Relaxed point defects in CuCdGaS3 (Cm)

Each is one defect in a periodic cell, named by the atoms that it adds and removes. Nearby atoms may have rearranged, and its site needn't be the most stable one. Unless it was free, the lattice is the bulk crystal's, which may come from another functional.

Ni in place of one Cu atom (Cd8Cu7Ga8NiS24, charge +1, atomic moments summing to 1.8 μB), relaxed in r2SCAN:
48
Lattice="2.3678 7.6942 -5.0173 2.3678 -7.6942 -5.0173 -10.4908 0 -4.9899" pbc="T T T"
S -2.918 -1.935 -11.971
S -2.919 1.934 -11.969
Ga -5.169 -1.902 -11.829
Ga -5.17 1.903 -11.823
S -5.901 -3.821 -10.671
S -5.904 3.821 -10.667
S -5.889 -0.002 -10.649
Cu -1.676 -1.928 -10.03
Cu -1.673 1.923 -10.031
S -8.516 -5.819 -8.863
S -2.136 -3.849 -8.899
S -8.563 -1.944 -8.885
S -2.128 -0.002 -8.903
S -8.563 1.942 -8.886
S -2.132 3.843 -8.899
S -8.519 5.822 -8.869
Cd 1.81 -1.922 -8.462
Cd 1.812 1.912 -8.463
Cd -4.603 -3.82 -8.435
Cd -4.59 -0.003 -8.423
Cd -4.599 3.82 -8.436
S 1.115 -3.853 -6.981
S 1.113 -0.004 -6.967
S 1.115 3.844 -6.983
Ga -1.163 -3.841 -6.88
Ga -7.606 -1.96 -6.854
S -5.347 -1.908 -6.936
Ga -1.161 -0.003 -6.882
S -5.347 1.906 -6.939
Ga -7.606 1.957 -6.856
Ga -1.162 3.834 -6.879
S -1.82 -5.763 -5.668
S -1.843 -1.922 -5.686
S -1.841 1.916 -5.683
S -1.822 5.754 -5.667
S -8.282 -0.002 -5.623
Cu 2.353 -3.886 -5.03
Cu -4.061 -1.929 -5.025
Cu 2.367 -0.001 -5.031
Cu -4.061 1.928 -5.03
Cu 2.345 3.886 -5.031
S -4.485 -0.001 -3.892
Cd -0.55 -1.965 -3.499
Cd -0.549 1.954 -3.493
Cd -6.939 0 -3.399
S -1.295 -0.008 -2.023
Ga -3.585 -0.006 -1.844
Ni -0.049 0.004 -0.095

Ni in place of one Cu atom (Cd8Cu7Ga8NiS24, atomic moments summing to 1 μB), relaxed in r2SCAN:
48
Lattice="2.3678 7.6942 -5.0173 2.3678 -7.6942 -5.0173 -10.4908 0 -4.9899" pbc="T T T"
S -2.952 -1.931 -11.976
S -2.952 1.917 -11.971
Ga -5.22 -1.918 -11.866
Ga -5.22 1.902 -11.867
S -5.901 -3.853 -10.681
S -5.906 3.841 -10.686
S -5.895 -0.009 -10.649
Cu -1.689 -1.937 -10.043
Cu -1.684 1.915 -10.04
S -8.555 -5.866 -8.885
S -2.139 -3.858 -8.896
S -8.56 -1.958 -8.889
S -2.13 -0.011 -8.898
S -8.558 1.943 -8.889
S -2.137 3.837 -8.897
S -8.578 5.835 -8.873
Cd -4.615 -3.856 -8.452
Cd 1.824 1.908 -8.456
Cd -4.613 3.844 -8.459
Cd 1.806 -1.94 -8.448
Cd -4.599 -0.009 -8.434
S 1.106 -3.873 -6.966
S -5.32 -1.934 -6.953
S 1.102 -0.01 -6.961
S -5.315 1.922 -6.957
S 1.111 3.842 -6.978
Ga -1.166 -3.861 -6.872
Ga -7.588 -1.928 -6.864
Ga -1.165 -0.009 -6.873
Ga -7.583 1.921 -6.863
Ga -1.161 3.839 -6.875
S -1.828 -5.779 -5.664
S -1.836 -1.936 -5.675
S -8.257 0 -5.656
S -1.833 1.916 -5.674
S -1.831 5.753 -5.665
Cu 2.359 -3.916 -5.015
Cu -4.057 -1.933 -5.022
Cu 2.363 -0.007 -5.026
Cu -4.056 1.915 -5.025
Cu 2.349 3.899 -5.024
S -4.496 -0.009 -3.878
Cd -0.547 -1.929 -3.46
Cd -0.543 1.908 -3.456
Cd -6.973 -0.005 -3.429
S -1.255 -0.01 -1.949
Ga -3.533 -0.013 -1.848
Ni 0.02 -0.028 -0.09

Ni in place of one Cu atom (Cd16Cu15Ga16NiS48, charge -1), relaxed in r2SCAN:
96
Lattice="4.7356 7.6942 -10.0347 -4.7356 7.6942 10.0347 10.4908 7.6942 4.9899" pbc="T T T"
S 7.534 9.61 -6.98
Ga 5.25 9.626 -6.917
S 4.595 7.693 -5.71
S 4.592 11.561 -5.685
S 11.031 13.463 -5.695
Cu 8.793 9.618 -5.04
S 1.927 5.772 -3.883
S 1.927 9.616 -3.883
S 8.355 11.542 -3.897
Cd 5.863 7.694 -3.475
Cd 5.872 11.552 -3.453
Cd 12.361 13.46 -3.471
S 5.173 5.772 -1.968
S 5.173 9.615 -1.969
S 11.602 11.545 -1.973
S 5.173 13.469 -1.958
S 11.607 15.387 -1.989
Ga 2.903 5.756 -1.856
Ga 2.903 9.632 -1.857
Ga 9.338 11.536 -1.876
Ga 9.346 15.386 -1.883
Ga 2.89 13.515 -1.843
S 2.227 3.836 -0.672
S 2.23 7.694 -0.677
S 8.658 9.616 -0.685
S 2.227 11.552 -0.671
S 8.66 13.465 -0.689
S 8.659 17.309 -0.688
S 2.131 15.388 -0.642
Cu 0.002 7.694 0
Cu 6.428 9.621 -0.023
Cu 6.432 13.468 -0.017
Cu 12.862 15.388 -0.04
S -0.416 1.847 1.08
S -0.439 5.76 1.132
S 5.988 7.695 1.113
S -0.438 9.628 1.131
S 5.986 11.542 1.123
S -0.415 13.542 1.08
S 5.983 15.388 1.125
Cd 3.478 15.388 1.534
Cd 3.503 3.832 1.566
Cd 3.517 7.693 1.562
Cd 9.925 9.569 1.582
Cd 3.503 11.555 1.565
Cd 9.94 13.456 1.553
Cd 9.94 17.322 1.553
S 9.232 11.536 3.041
S 9.236 15.389 3.04
S 9.232 19.24 3.041
S 2.805 5.77 3.051
Ga 7.008 7.693 3.132
S 9.275 7.695 3.135
S 2.806 9.616 3.051
Ga 6.966 11.531 3.148
Ga 0.516 13.456 3.118
S 2.799 13.472 3.054
Ga 6.965 15.388 3.141
Ga 6.966 19.244 3.148
Ga 0.535 5.773 3.159
Ga 0.536 9.614 3.158
S -0.143 7.694 4.347
S 6.297 9.617 4.339
S -0.143 11.52 4.35
S 6.29 13.465 4.334
S 6.29 17.311 4.333
Cu -2.369 3.853 5.019
Cu 4.067 5.769 4.995
Cu 4.068 9.62 4.995
Cu -2.369 11.536 5.018
Cu 10.484 11.508 4.998
Cu 4.057 13.465 4.995
Cu 10.485 19.27 4.998
S 3.621 7.694 6.132
S 3.618 11.541 6.137
S 3.615 15.388 6.136
S -2.825 5.771 6.158
S -2.824 9.617 6.158
Cd 1.143 7.694 6.588
Cd 7.624 9.622 6.565
Cd 1.135 11.53 6.583
Cd 7.575 13.458 6.573
Cd 7.575 17.319 6.571
S 0.437 9.613 8.077
S 6.866 11.537 8.062
S 6.864 15.389 8.054
Ga -1.847 9.567 8.192
Ga 4.6 11.543 8.159
Ga 4.593 15.387 8.159
S 3.922 13.464 9.35
Ni -4.687 7.696 9.989
Cu 1.696 9.616 10.018
Cu 1.693 13.464 10.013
Cu 8.116 15.389 10.007
S 1.251 11.541 11.157
Cd 5.189 13.515 11.617
